Relaxed structures: amorphous SiO2/HfO2 with an oxide layer of 75% Mg and 25% Sm

Each slab has the added oxide between SiO2 below and HfO2 above. Learned potentials melted, quenched and relaxed it. DFT then relaxed only its middle, for up to 12 steps.

A slab (Hf24Mg6O105Si24Sm2), relaxed in r2SCAN:
161
Lattice="10.5 0 0 0 10.5 0 0 0 28" pbc="T T F"
O 6.786 10.088 5.038
O 9.535 0.22 5.243
O 4.285 0.281 5.231
O 1.712 0.873 5.166
O 4.627 8.132 5.297
O 4.343 5.45 5.545
O 7.779 2.079 5.597
O 3.583 2.873 5.59
O 2.183 6.984 5.612
Si 5.308 9.598 5.648
Si 8.001 0.454 5.776
Si 3.167 1.306 5.799
O 9.868 6.897 5.922
Si 0.483 0.132 5.978
Si 3.774 6.914 6.009
O 8.024 4.979 6.189
O 0.832 9.074 6.251
Si 4.42 4.039 6.372
Si 0.841 7.464 6.4
Si 7.532 3.424 6.521
O 5.934 3.531 6.579
Si 8.569 6.41 6.811
O 7.524 7.674 7.053
O 5.565 9.463 7.245
O 7.997 10.326 7.305
O 0.487 0.898 7.424
O 3.092 1.121 7.404
O 3.866 6.94 7.653
Si 7.041 9.083 7.807
O 8.294 2.97 7.872
O 3.903 4.361 7.887
O 1.005 6.893 7.924
O 9.058 6.115 8.322
Si 1.804 0.98 8.369
Si 3.947 5.738 8.76
Si 0.03 5.954 8.912
O 0.096 4.323 8.961
O 2.046 9.976 9.037
Si 9.389 3.146 9.136
O 6.935 8.896 9.396
O 10.085 1.748 9.467
O 2.279 1.984 9.601
O 5.186 6.222 9.744
O 2.863 5.929 10
O 10.364 6.626 10.393
O 8.467 3.337 10.479
Si 2.415 9.418 10.489
O 3.669 8.395 10.624
Si 4.046 6.811 10.816
Mg 8.948 1.319 10.902
O 4.63 1.664 10.95
O 8.995 9.009 10.931
Si 7.361 9.181 10.912
Si 2.975 1.761 11.047
O 1.12 8.736 11.11
O 7.043 0.297 11.213
Si 10.237 7.986 11.23
O 2.603 0.185 11.52
Si 5.795 1.192 11.981
Mg 7.766 3.937 12.101
O 6.714 8.281 12.058
O 2.401 2.598 12.265
O 4.469 6.442 12.3
O 9.907 1.02 12.505
O 6.548 2.442 12.637
O 10.149 7.69 12.829
O 5.194 0.215 13.136
O 7.601 5.62 13.081
Mg 1.569 0.602 13.3
O 0.236 5.181 13.423
Hf 6.151 6.872 13.357
O 8.838 3.27 13.712
Mg 1.591 3.683 13.666
Si 0.5 6.697 13.837
Si 9.642 1.834 13.864
O 2.048 7.072 14.232
O 0.633 2.106 14.449
Mg 7.086 2.4 14.572
O 0.575 9.865 14.563
Si 4.574 0.303 14.666
O 3.053 0.747 14.702
Sm 9.049 9.19 14.724
O 8.605 0.983 14.811
Hf 8.848 5.092 14.909
O 4.639 6.672 14.984
O 7.121 7.673 14.961
O 2.607 4.638 15.072
Si 3.098 6.167 15.156
O 10.085 6.939 15.171
O 6.922 4.258 15.274
O 5.648 1.318 15.445
O 4.818 9.373 15.42
O 10.251 4.174 15.942
Sm 1.042 0.681 16.34
Hf 5.767 8.022 16.436
Mg 0.864 7.893 16.692
O 2.655 6.425 16.761
O 8.204 5.754 16.87
O 9.758 9.087 16.909
O 2.119 9.379 17.047
O 7.729 2.556 17.098
O 2.077 2.7 17.147
Hf 1.232 4.577 17.125
O 7.032 9.672 17.116
Hf 6.616 4.428 17.218
Hf 6.261 1.123 17.382
O 5.387 5.992 17.51
O 5.231 3.036 17.832
O 0.354 6.394 17.85
O 4.517 0.659 18.15
O 9.964 0.885 18.194
O 4.711 8.249 18.196
Hf 8.659 9.652 18.422
Hf 3.422 2.483 18.567
O 10.309 4.058 18.604
Hf 9.127 5.973 18.625
Hf 3.706 6.391 18.595
Hf 3.238 9.607 18.594
Hf 9.028 2.534 18.652
O 2.74 4.513 18.923
O 8.116 7.78 19.038
O 7.514 0.876 19.099
O 7.683 4.373 19.08
O 2.275 0.872 19.171
O 2.395 7.797 19.195
O 3.627 2.606 20.75
O 8.878 2.602 20.746
O 3.628 6.104 20.748
O 8.877 6.101 20.746
O 3.627 9.603 20.748
O 8.876 9.6 20.747
O 1.099 2.602 20.945
O 6.35 2.601 20.943
O 1.099 6.104 20.943
O 6.348 6.101 20.942
O 1.099 9.604 20.944
O 6.348 9.602 20.942
Hf 2.211 0.853 21.232
Hf 7.461 0.852 21.228
Hf 2.212 4.355 21.232
Hf 7.463 4.351 21.229
Hf 2.213 7.854 21.231
Hf 7.461 7.852 21.229
Hf 4.876 2.602 22.334
Hf 10.124 2.601 22.332
Hf 4.875 6.101 22.332
Hf 10.124 6.101 22.332
Hf 4.876 9.601 22.333
Hf 10.126 9.601 22.333
O 3.578 0.855 22.707
O 8.827 0.854 22.704
O 3.578 4.358 22.708
O 8.828 4.353 22.705
O 3.578 7.854 22.707
O 8.828 7.852 22.704
O 0.77 0.851 22.756
O 6.02 0.851 22.755
O 0.769 4.352 22.754
O 6.02 4.351 22.754
O 0.77 7.852 22.756
O 6.021 7.851 22.752

A slab (Hf24Mg6O105Si24Sm2), relaxed in r2SCAN:
161
Lattice="10.5 0 0 0 10.5 0 0 0 28" pbc="T T F"
O 10.209 9.089 5.118
O 7.659 10.104 5.109
O 9.969 1.146 5.206
O 5.818 1.536 5.223
O 5.078 9.391 5.183
O 4.571 6.675 5.299
O 2.568 8.235 5.319
O 1.618 2.688 5.469
Si 9.177 10.267 5.639
Si 6.171 0 5.684
O 4.926 4.071 5.67
O 2.42 5.132 5.71
Si 4.148 8.184 5.773
Si 1.2 8.951 5.832
O 1.77 10.483 5.844
O 7.561 3.459 5.858
Si 0.911 1.338 5.975
Si 6.017 2.934 6.062
Si 4.015 5.354 6.087
Si 1.333 4.062 6.303
O 10.188 4.301 6.31
Si 8.727 3.839 6.947
O 0.701 8.116 7.137
O 6.209 0.022 7.314
O 9.097 10.41 7.279
O 4.386 8.223 7.395
O 0.667 1.459 7.574
O 5.759 2.565 7.633
O 4.184 5.686 7.696
O 1.819 3.884 7.825
O 8.077 5.046 7.808
O 8.884 2.545 7.92
Si 9.695 1.157 8.165
Si 5.887 1.155 8.424
Si 4.749 7.035 8.456
O 6.361 6.863 8.666
Si 0.97 7.788 8.671
O 1.847 6.41 8.773
O 9.974 7.298 9.017
Si 7.204 5.591 9.128
Si 1.937 4.827 9.155
O 4.528 1.007 9.292
O 7.094 0.895 9.484
O 9.824 0.644 9.685
O 1.542 8.915 9.655
O 3.328 4.435 9.861
O 6.026 4.708 9.902
O 4.302 6.84 10.01
O 0.787 4.536 10.308
O 8.149 6.126 10.349
Si 4.573 5.26 10.497
Si 9.339 7.208 10.469
Si 6.845 0.052 10.851
Si 4.126 1.043 10.879
O 9.038 8.74 10.865
O 6.347 9.065 10.88
Si 9.634 10.239 11.008
Si 1.948 9.283 11.229
O 3.266 10.214 11.151
O 3.412 2.265 11.503
O 5.661 0.942 11.632
O 10.408 6.696 11.57
O 8.254 0.383 11.741
O 0.576 10.133 11.746
Si 0.415 5.168 11.772
O 4.377 5.19 12.082
O 2.347 8.082 12.147
Mg 3.157 3.733 12.545
O 9.659 4.428 12.457
Mg 5.747 8.37 12.547
O 1.674 5.073 12.81
Mg 3.171 6.696 13.1
Sm 6.857 1.328 13.663
O 8.719 2.501 13.831
O 5.069 7.049 13.792
Si 8.915 4.105 13.863
O 6.381 9.598 13.922
O 7.539 4.901 14.115
O 3.143 3.334 14.504
O 4.901 1.292 14.811
O 2.36 6.899 14.94
Hf 5.99 5.888 15.071
Mg 7.915 9.137 15.051
O 9.932 4.194 15.155
Sm 1.569 4.804 15.245
O 8.15 0.51 15.426
Si 4.309 2.675 15.441
Mg 5.087 9.878 15.397
Mg 9.671 1.946 15.479
O 5.473 3.833 15.543
O 7.43 7.317 15.469
O 4.449 6.371 16.544
O 3.66 9.463 16.66
O 0.79 1.745 16.766
O 3.598 2.139 16.841
Hf 2.648 7.541 16.78
O 6.268 9.335 17.018
O 1.203 9.184 17.13
O 8.82 9.162 17.096
O 8.783 2.233 17.2
O 6.748 5.641 17.228
O 1.409 5.926 17.174
O 6.294 2.062 17.345
Hf 2.29 0.462 17.377
Hf 7.713 0.455 17.529
Hf 7.46 3.774 17.512
Hf 7.564 7.57 17.463
O 9.174 4.272 18.413
Hf 4.934 5.834 18.523
O 9.226 7.144 18.45
Hf 10.346 2.238 18.599
O 3.961 4.143 18.588
O 3.781 7.553 18.643
Hf 10.312 9.067 18.601
Hf 4.803 2.347 18.681
Hf 0.164 5.662 18.722
Hf 4.934 9.296 18.659
O 3.798 0.501 18.806
O 9.214 0.416 18.869
O 1.188 0.532 19.074
O 1.071 3.83 19.148
O 6.324 7.544 19.076
O 6.398 0.277 19.163
O 6.415 3.88 19.157
O 1.072 7.511 19.218
O 5.184 2.198 20.78
O 10.434 2.196 20.776
O 5.187 5.697 20.78
O 10.439 5.699 20.779
O 5.187 9.2 20.781
O 10.437 9.201 20.779
O 2.462 2.198 20.978
O 7.713 2.197 20.976
O 2.466 5.696 20.977
O 7.715 5.697 20.974
O 2.465 9.198 20.977
O 7.714 9.198 20.983
Hf 1.351 0.447 21.262
Hf 6.602 0.447 21.266
Hf 1.352 3.947 21.263
Hf 6.601 3.947 21.263
Hf 1.354 7.447 21.263
Hf 6.603 7.447 21.265
Hf 3.937 2.197 22.368
Hf 9.188 2.196 22.364
Hf 3.939 5.696 22.366
Hf 9.188 5.696 22.364
Hf 3.939 9.198 22.366
Hf 9.191 9.196 22.367
O 5.235 0.449 22.738
O 10.487 0.448 22.736
O 5.234 3.946 22.737
O 10.484 3.947 22.734
O 5.236 7.446 22.737
O 10.486 7.449 22.735
O 2.794 0.448 22.789
O 8.045 0.449 22.791
O 2.792 3.948 22.792
O 8.043 3.947 22.787
O 2.795 7.448 22.788
O 8.045 7.445 22.791

A slab (Hf24Mg6O105Si24Sm2), relaxed in r2SCAN:
161
Lattice="10.5 0 0 0 10.5 0 0 0 29" pbc="T T F"
O 7.376 3.233 5.239
O 6.539 0.26 5.647
Si 7.037 1.801 6.024
O 9.09 5.178 6.139
O 6.461 5.6 6.193
Si 7.638 4.477 6.28
O 8.537 1.467 6.552
O 10.352 9.984 6.609
O 4.227 7.091 6.653
O 6.605 8.215 6.712
O 0.634 2.072 6.832
O 5.668 2.308 6.764
O 10.481 7.232 6.867
Si 6.073 9.755 6.864
Si 5.798 6.813 7.022
O 4.453 9.65 7.001
Si 9.944 0.983 7.138
O 2.06 8.692 7.134
O 3.15 3.108 7.229
O 0.946 4.693 7.241
Si 10.15 5.696 7.264
Si 0.469 8.68 7.384
Si 3.575 8.362 7.471
Si 1.544 3.213 7.57
O 7.687 3.846 7.778
Si 4.573 2.698 7.89
O 6.627 10.364 8.279
O 5.784 6.479 8.629
O 9.738 0.863 8.739
O 4.537 1.378 8.846
O 5.279 3.87 8.804
O 9.519 5.755 8.758
O 0.088 8.867 8.966
O 3.736 7.984 9.06
O 1.504 2.949 9.158
Si 6.876 3.673 9.162
Si 5.978 0.838 9.411
O 6.978 2.1 9.572
Si 4.573 6.734 9.75
Si 10.395 10.27 9.791
O 1.417 0.433 10.004
O 3.272 5.774 10.089
O 7.851 4.482 10.222
Si 9.307 5.447 10.322
Si 1.205 2.049 10.502
O 0.474 5.066 10.729
O 5.791 0.044 10.772
Mg 2.544 9.11 10.764
O 10.115 2.254 10.934
O 5.312 7.42 11.009
Si 1.88 5.911 11.064
O 1.493 7.485 11.163
O 8.948 6.615 11.29
O 10 9.862 11.289
O 2.13 2.106 11.816
Mg 10.101 7.961 11.907
O 7.889 0.97 12.02
Si 6.268 0.854 12.099
O 5.766 2.384 12.083
Si 9.036 2.113 12.178
O 3.256 9.82 12.332
O 5.347 5.389 12.45
O 2.478 5.351 12.465
Si 5.583 6.976 12.571
O 8.394 3.564 12.656
Hf 6.446 3.914 13.106
O 7.032 7.263 13.264
O 5.681 10.427 13.297
Mg 10.485 10.41 13.359
O 9.859 1.727 13.477
Si 2.353 1.879 13.471
O 4.577 7.88 13.469
Si 4.271 9.484 13.495
O 10.289 8.55 13.809
O 3.861 1.956 13.953
O 1.672 3.341 13.962
Si 2.339 4.852 13.988
O 1.602 0.629 14.176
Sm 9.941 3.815 14.582
O 1.063 5.639 14.622
O 8.94 6.069 14.722
O 6.197 2.918 14.792
Si 7.433 6.704 14.772
O 3.64 4.909 14.892
O 6.506 5.352 14.911
O 3.974 9.935 15.047
Hf 5.227 1.139 15.326
Hf 0.101 7.249 15.276
O 6.979 0.331 15.632
O 7.357 7.848 15.907
Mg 2.146 10.105 15.857
Hf 5.092 4.247 16.056
O 10.361 2.586 16.18
O 1.597 8.235 16.23
O 4.646 2.359 16.78
Hf 7.26 9.563 17.069
O 10.141 6.816 17.185
O 1.566 0.368 17.61
O 5.551 5.276 17.596
O 8.965 0.11 17.724
O 2.241 5.588 17.843
Hf 10.471 1.788 17.887
O 5.624 10.156 17.976
Hf 1.527 7.357 18.096
O 9.056 3.148 18.609
Mg 4.745 1.723 18.724
O 1.183 2.901 18.893
O 7.845 8.392 18.892
O 3.002 8.547 18.899
Sm 8.98 6.393 19.047
O 6.268 2.897 19.222
O 3.8 3.382 19.303
O 0.28 8.633 19.28
Hf 2.112 4.476 19.493
Hf 5.296 4.707 19.483
Hf 1.909 10.139 19.462
Mg 4.826 9.327 19.569
Hf 9.06 9.82 19.58
O 3.711 0.458 19.984
O 0.145 0.639 20.027
O 7.281 5.262 20.045
O 0.442 5.85 19.961
O 7.647 0.812 20.109
Hf 7.977 2.94 20.086
O 3.756 5.832 20.129
O 1.996 4.449 21.691
O 5.49 4.45 21.69
O 8.993 4.455 21.686
O 1.99 9.701 21.688
O 5.499 9.702 21.686
O 8.989 9.703 21.689
O 1.992 1.725 21.888
O 5.495 1.726 21.882
O 8.993 1.73 21.873
O 1.995 6.975 21.884
O 5.493 6.977 21.88
O 8.992 6.978 21.881
Hf 0.24 0.613 22.172
Hf 3.742 0.613 22.171
Hf 7.245 0.61 22.171
Hf 0.243 5.864 22.171
Hf 3.744 5.86 22.176
Hf 7.242 5.862 22.171
Hf 1.993 3.198 23.276
Hf 5.495 3.195 23.273
Hf 8.993 3.197 23.267
Hf 1.993 8.447 23.271
Hf 5.494 8.447 23.271
Hf 8.992 8.447 23.272
O 0.241 4.49 23.643
O 3.742 4.488 23.65
O 7.241 4.487 23.641
O 0.238 9.74 23.644
O 3.743 9.74 23.64
O 7.242 9.739 23.647
O 0.238 2.049 23.699
O 3.745 2.047 23.699
O 7.247 2.046 23.696
O 0.243 7.298 23.697
O 3.745 7.299 23.699
O 7.242 7.296 23.698

A slab (Hf24Mg6O105Si24Sm2), relaxed in r2SCAN:
161
Lattice="10.5 0 0 0 10.5 0 0 0 29" pbc="T T F"
O 6.931 1.698 5.498
O 6.355 4.455 5.727
O 7.755 9.486 5.722
O 8.863 3.273 5.847
O 6.727 7.056 5.997
Si 7.271 3.165 6.142
O 9.401 7.14 6.085
Si 6.895 0.259 6.299
O 0.881 2.665 6.335
O 5.298 10.439 6.301
O 4.234 6.1 6.412
Si 8.002 7.991 6.383
Si 5.842 5.8 6.542
O 1.516 6.285 6.55
O 3.029 1.208 6.919
O 3.01 3.944 6.942
Si 10.006 3.238 6.984
Si 2.876 5.554 7.135
Si 10.464 6.344 7.091
Si 2.219 2.569 7.254
O 10.113 4.796 7.43
Si 4.367 0.51 7.505
O 7.133 3.147 7.754
O 7.339 0.576 7.858
O 8.03 8.326 7.968
O 6.109 5.636 8.13
O 9.803 2.257 8.302
O 5.075 1.674 8.408
O 10.271 7.116 8.515
O 4.183 9.731 8.467
Si 6.678 1.872 8.625
O 2.779 5.827 8.735
O 1.797 2.549 8.833
Si 8.895 7.682 9.173
O 8.329 6.194 9.53
Si 0.249 2.328 9.57
Si 6.774 5.823 9.614
O 2.42 8.115 9.805
Si 3.495 9.313 9.87
O 0.254 0.774 10.032
O 6.998 2.042 10.154
Si 2.621 6.524 10.183
O 6.275 7.207 10.299
O 2.692 0.122 10.397
Mg 3.067 2.208 10.543
O 9.002 8.668 10.474
O 6.593 4.578 10.621
O 0.03 3.352 10.709
O 4.002 6.444 11.011
O 4.598 9.018 11
O 4.62 2.941 11.117
Si 6.173 3.088 11.128
Si 1.268 0.361 11.218
O 1.533 5.86 11.166
Si 5.142 7.529 11.389
Si 9.364 9.466 11.851
O 0.496 9.648 11.917
O 8.63 0.428 12.028
O 1.787 1.654 12.018
O 6.811 2.587 12.544
Mg 0.436 2.951 12.54
Si 1.429 5.861 12.834
O 5.583 7.482 12.912
Si 8.034 1.622 13.015
O 0.625 7.239 13.14
O 8.977 8.627 13.231
O 9.212 2.666 13.435
O 0.409 4.695 13.364
O 2.816 5.862 13.564
Mg 7.093 7.047 14.095
Si 9.935 7.562 14.143
Mg 4.243 6.779 14.31
O 7.571 0.898 14.37
O 8.941 6.276 14.435
O 0.792 0.483 14.461
O 4.982 0.115 14.806
O 5.83 5.685 14.792
Hf 9.435 4.185 14.875
Mg 5.986 1.693 15.2
Sm 9.432 0.042 15.347
O 6.97 8.537 15.334
Sm 2.648 0.161 15.357
O 4.674 3.216 15.412
O 7.315 3.517 15.418
O 0.387 3.145 15.534
O 10.44 8.325 15.454
Si 5.859 4.322 15.578
O 4.188 8.356 15.563
Si 5.535 9.296 15.579
O 9.224 4.31 17.083
O 1.973 9.56 17.138
O 5.912 9.762 17.114
O 2.424 1.639 17.193
O 5.815 4.453 17.224
O 9.177 1.687 17.27
O 5.867 1.851 17.331
O 9.165 9.546 17.344
O 2.295 4.172 17.356
O 2.092 6.972 17.39
O 9.126 7.029 17.412
Hf 0.566 3.08 17.535
O 5.742 7.172 17.511
Hf 3.991 3.073 17.616
Mg 3.812 8.109 17.65
Hf 0.44 8.207 17.599
Hf 7.585 3.061 17.721
Hf 7.444 8.276 17.694
Hf 2.222 0.305 18.833
Hf 5.682 0.395 18.858
Hf 9.231 0.371 18.911
Hf 2.247 5.644 18.863
Hf 9.232 5.663 18.873
Hf 5.695 5.786 18.916
O 3.977 9.778 18.866
O 0.429 4.501 18.997
O 4.07 4.485 19.044
O 7.512 4.501 19.081
O 0.463 9.694 19.109
O 7.412 9.746 19.135
O 0.516 1.752 19.198
O 4.008 1.803 19.273
O 7.543 1.793 19.328
O 0.422 7.008 19.331
O 3.93 6.962 19.365
O 7.493 7.031 19.368
O 2.228 0.627 20.999
O 5.731 0.628 20.998
O 9.226 0.622 20.996
O 2.223 5.876 20.997
O 5.729 5.879 20.994
O 9.232 5.872 20.995
O 9.228 3.148 21.191
O 2.229 3.153 21.188
O 5.728 3.154 21.185
O 2.229 8.403 21.188
O 5.728 8.405 21.186
O 9.23 8.399 21.188
Hf 0.479 2.034 21.48
Hf 3.978 2.037 21.48
Hf 7.477 2.035 21.481
Hf 0.478 7.283 21.481
Hf 3.977 7.288 21.477
Hf 7.477 7.286 21.476
Hf 2.228 4.62 22.579
Hf 5.728 4.621 22.576
Hf 9.228 4.62 22.579
Hf 2.229 9.87 22.581
Hf 5.729 9.871 22.579
Hf 9.228 9.868 22.579
O 3.977 5.912 22.947
O 7.478 5.913 22.947
O 0.476 0.66 22.951
O 3.979 0.662 22.951
O 7.479 0.662 22.955
O 0.48 3.469 23.006
O 3.979 3.471 23.005
O 7.475 3.472 23.006
O 0.476 5.91 22.956
O 0.479 8.719 23.007
O 3.979 8.72 23.007
O 7.477 8.72 23.002

A slab (Hf24Mg6O105Si24Sm2), relaxed in r2SCAN:
161
Lattice="10.5 0 0 0 10.5 0 0 0 29" pbc="T T F"
O 0.493 5.216 5.467
O 2.573 7.153 5.655
O 10.473 7.84 5.91
O 10.097 2.412 6.07
Si 1.056 6.641 6.092
O 5.292 7.533 6.174
O 3.752 9.564 6.207
O 7.954 8.522 6.32
Si 0.107 3.94 6.459
O 7.368 5.939 6.534
Si 3.743 7.962 6.507
O 5.491 1.182 6.673
Si 6.806 7.455 6.79
O 10.063 10.273 6.797
O 2.925 1.389 6.946
Si 9.496 8.738 6.862
Si 4.159 0.345 7.099
O 8.011 1.134 7.207
Si 9.605 1.288 7.179
O 1.523 3.655 7.163
O 6.892 3.44 7.327
O 9.396 4.462 7.396
Si 6.64 1.864 7.604
Si 7.82 4.749 7.56
O 1.114 6.364 7.684
Si 2.595 2.684 7.836
O 3.295 7.754 8.071
O 3.906 3.559 8.155
O 6.683 7.696 8.402
O 9.544 8.254 8.423
O 5.128 5.672 8.623
O 4.412 10.347 8.635
O 10.08 1.79 8.673
Si 2.109 6.927 8.816
O 7.615 5.301 9.078
O 6.284 1.548 9.17
O 2.072 2.208 9.273
Si 4.027 4.717 9.276
Si 6.416 6.373 9.286
O 2.696 5.608 9.536
Si 10.111 7.582 9.812
O 1.288 7.895 9.827
Si 5.359 0.405 9.869
Si 0.568 2.165 9.866
O 10.048 5.957 9.868
O 0.178 3.55 10.602
O 6.387 9.873 10.629
O 4.539 4.309 10.746
O 0.433 0.888 10.855
O 6.098 6.553 10.858
O 4.403 0.903 11.104
Si 10.393 5.046 11.19
O 9.697 8.07 11.272
Si 5.358 5.346 11.723
O 1.097 5.737 12.005
O 7.764 1.062 12.147
Si 7.044 10.086 12.124
O 9.062 5.064 12.179
Si 0.623 1.135 12.436
O 6.497 4.424 12.355
Sm 1.258 8.264 12.41
O 2 1.959 12.541
Si 4.223 0.251 12.593
O 3.405 9.358 12.589
O 4.357 6.046 12.752
O 7.79 8.952 12.875
O 9.997 2.133 12.996
Mg 8.752 7.357 13.083
O 5.732 10.34 13.141
Si 7.85 4.642 13.218
O 0.611 10.268 13.242
Mg 2.563 5.34 13.255
Si 8.493 1.755 13.418
Mg 4.19 7.803 13.647
O 3.937 1.26 13.85
O 7.956 3.188 13.93
Si 2.62 2.187 14.035
O 2.366 7.19 14.102
O 7.687 5.918 14.178
O 10.278 7.958 14.248
O 2.746 3.757 14.323
O 8.528 0.659 14.624
O 5.696 8.054 14.805
O 0.199 5.085 14.905
Mg 10.078 9.86 14.88
O 1.637 1.758 15.245
Hf 5.958 9.953 15.38
Mg 6.242 6.256 15.545
Hf 0.929 6.754 15.532
O 6.282 1.565 15.766
Hf 1.039 3.601 15.928
O 4.287 9.986 16.326
O 9.7 2.841 16.389
O 5.284 4.616 16.371
O 2.379 5.553 16.424
Hf 8.342 1.406 16.583
O 10.087 0.037 16.758
O 7.198 9.965 16.962
Hf 5.519 2.787 17.142
O 10.472 7.389 17.147
O 5.566 6.984 17.288
O 7.341 2.965 17.731
Hf 3.928 5.677 17.681
O 0.971 3.815 17.886
O 3.761 3.387 18.129
O 3.268 7.828 18.199
Hf 3.913 9.752 18.209
O 2.224 0.206 18.399
O 8.06 5.886 18.476
Hf 0.268 0.186 18.605
O 5.398 0.922 18.575
O 8.661 0.998 18.649
Sm 9.264 3.736 18.704
Hf 9.569 7.19 18.85
Hf 6.463 7.003 18.982
Hf 7.085 10.307 18.987
O 7.981 8.496 19.114
O 2.614 5.413 19.312
Hf 2.232 3.543 19.352
O 5.282 5.519 19.541
O 0.28 8.828 19.532
O 5.458 8.917 19.508
O 0.426 2.024 19.583
O 10.454 5.553 19.614
Mg 2.235 7.239 19.687
O 3.846 0.154 21.174
O 9.097 0.151 21.17
O 3.846 3.658 21.177
O 9.098 3.652 21.166
O 3.845 7.154 21.177
O 9.095 7.152 21.167
O 1.126 0.151 21.374
O 6.376 0.15 21.361
O 1.127 3.649 21.371
O 6.376 3.651 21.362
O 6.373 7.148 21.369
O 1.126 7.152 21.372
Hf 0.013 1.9 21.656
Hf 5.261 1.9 21.652
Hf 0.014 5.4 21.652
Hf 5.259 5.398 21.66
Hf 0.012 8.9 21.655
Hf 5.261 8.9 21.654
Hf 7.847 0.148 22.753
Hf 2.6 0.15 22.762
Hf 7.849 3.648 22.752
Hf 2.599 3.65 22.763
Hf 7.85 7.147 22.753
Hf 2.599 7.151 22.764
O 3.896 1.904 23.129
O 9.144 1.903 23.127
O 3.896 5.401 23.139
O 9.145 5.398 23.124
O 3.898 8.903 23.133
O 9.145 8.897 23.127
O 1.453 1.901 23.188
O 6.703 1.898 23.175
O 1.453 5.401 23.183
O 6.703 5.396 23.181
O 1.454 8.901 23.187
O 6.704 8.901 23.176

A slab (Hf24Mg6O105Si24Sm2), relaxed in r2SCAN:
161
Lattice="10.5 0 0 0 10.5 0 0 0 28" pbc="T T F"
O 1.396 0.926 5.096
O 4.021 1.155 5.137
O 2.792 8.955 5.142
O 6.609 2.054 5.291
O 0.823 3.657 5.401
O 9.337 1.757 5.543
Si 2.76 0.124 5.556
O 4.261 6.503 5.593
O 4.731 3.863 5.666
Si 0.438 2.083 5.786
Si 5.057 2.26 5.824
O 1.676 6.366 5.99
Si 2.963 7.455 5.973
O 9.622 5.495 6.202
Si 7.914 2.068 6.296
Si 0.707 5.04 6.34
Si 5.08 5.308 6.391
O 6.716 5.609 6.404
O 8.079 3.522 7
Si 8.201 5.135 6.973
O 2.84 0.066 7.175
O 0.707 1.94 7.368
O 5.08 1.998 7.437
O 7.493 1.018 7.487
O 3.342 8.028 7.45
O 5.368 9.921 7.75
O 1.086 4.467 7.852
O 4.499 5.243 7.92
Si 3.788 9.513 7.943
Si 6.01 0.874 8.166
O 8.447 5.785 8.429
Si 0.792 3.009 8.571
O 9.286 8.183 9.117
O 9.818 2.985 9.213
O 9.017 0.384 9.524
Si 4.209 5.572 9.482
O 3.532 9.524 9.54
Si 8.735 6.729 9.665
O 6.092 1.106 9.803
O 1.836 2.8 9.762
O 4.472 7.102 9.796
O 2.692 5.239 10.012
Si 9.387 9.421 10.146
Si 9.245 1.849 10.17
O 5.1 4.58 10.424
O 7.285 6.907 10.356
Si 4.199 8.484 10.617
O 7.958 2.564 10.832
Si 2.092 3.997 10.839
O 9.793 6.194 10.752
O 0.346 9.592 10.811
O 5.735 9.01 10.902
Si 6.655 1.64 11.274
O 8.321 9.089 11.334
O 10.3 1.608 11.405
Si 6.98 8.117 11.372
O 0.826 4.385 11.753
O 3.165 3.354 11.893
Si 4.73 3.958 11.875
Si 0.542 0.212 11.975
O 5.595 2.613 12.026
O 3.436 8.323 11.972
Si 10.271 5.6 12.192
O 2.051 0.55 12.301
O 7.291 0.819 12.504
O 6.96 7.688 12.898
O 9.13 4.847 13.022
O 0.518 6.753 13.05
O 4.723 5.007 13.065
Sm 9.269 2.646 13.346
Mg 2.967 9.559 13.269
O 10.144 10.351 13.275
Mg 2.411 2.143 13.562
Sm 7.906 9.567 13.937
Mg 6.958 6.368 14.297
O 0.622 1.96 14.4
Si 1.103 7.2 14.527
O 1.6 8.783 14.48
O 3.108 0.544 14.637
O 6.56 4.573 14.868
O 2.395 6.265 14.87
O 3.027 3.362 15.034
Hf 4.093 5.267 14.97
O 5.886 9.846 15.009
Hf 0.692 0.07 15.246
O 5.219 6.881 15.259
O 8.51 2.664 15.431
O 7.782 7.701 15.492
O 10.456 7.116 15.645
Hf 4.704 0.698 15.721
O 9.395 9.957 15.651
Si 7.115 3.401 15.766
O 5.906 2.329 15.952
Hf 5.849 8.169 16.685
Hf 2.288 3.092 16.873
Hf 9.198 8.176 16.85
O 1.138 1.328 17.034
O 4.011 4.561 17.028
O 0.553 4.114 17.094
O 4.284 9.744 17.059
O 0.739 9.214 17.197
Mg 9.409 2.968 17.341
O 7.454 3.907 17.308
O 7.451 9.445 17.277
O 3.779 1.812 17.54
Mg 2.528 8.359 17.742
Mg 5.419 3.089 17.835
O 4.263 7.346 17.792
O 6.828 6.877 17.881
O 9.424 6.556 18.206
O 9.255 1.322 18.364
Hf 0.441 0.097 18.625
O 2 6.678 18.629
O 6.044 1.449 18.693
Hf 0.504 5.37 18.682
Hf 7.638 5.391 18.729
Hf 3.849 5.676 18.726
Hf 7.618 0.18 18.768
Hf 4.334 0.262 18.836
O 2.34 4.126 19.101
O 9.337 4.171 19.236
O 5.711 4.513 19.216
O 9.358 9.397 19.189
O 2.4 9.826 19.181
O 5.8 9.472 19.3
O 0.566 0.188 20.86
O 4.076 0.188 20.862
O 7.565 0.189 20.863
O 0.57 5.44 20.86
O 4.074 5.437 20.861
O 7.568 5.439 20.861
O 0.57 2.908 21.049
O 4.072 2.907 21.051
O 7.574 2.909 21.053
O 0.566 8.16 21.063
O 4.069 8.159 21.06
O 7.564 8.158 21.062
Hf 2.322 4.022 21.338
Hf 5.822 4.025 21.338
Hf 9.321 4.023 21.339
Hf 2.317 9.271 21.344
Hf 5.817 9.275 21.349
Hf 9.314 9.272 21.346
Hf 0.568 1.436 22.443
Hf 4.07 1.436 22.445
Hf 7.57 1.437 22.447
Hf 0.567 6.682 22.449
Hf 4.068 6.683 22.449
Hf 7.564 6.683 22.45
O 2.318 0.137 22.816
O 5.818 0.14 22.826
O 9.315 0.137 22.819
O 2.317 5.383 22.816
O 5.819 5.385 22.82
O 9.318 5.385 22.818
O 2.319 2.579 22.863
O 5.821 2.583 22.864
O 9.322 2.581 22.869
O 2.318 7.826 22.872
O 5.815 7.83 22.878
O 9.314 7.827 22.874
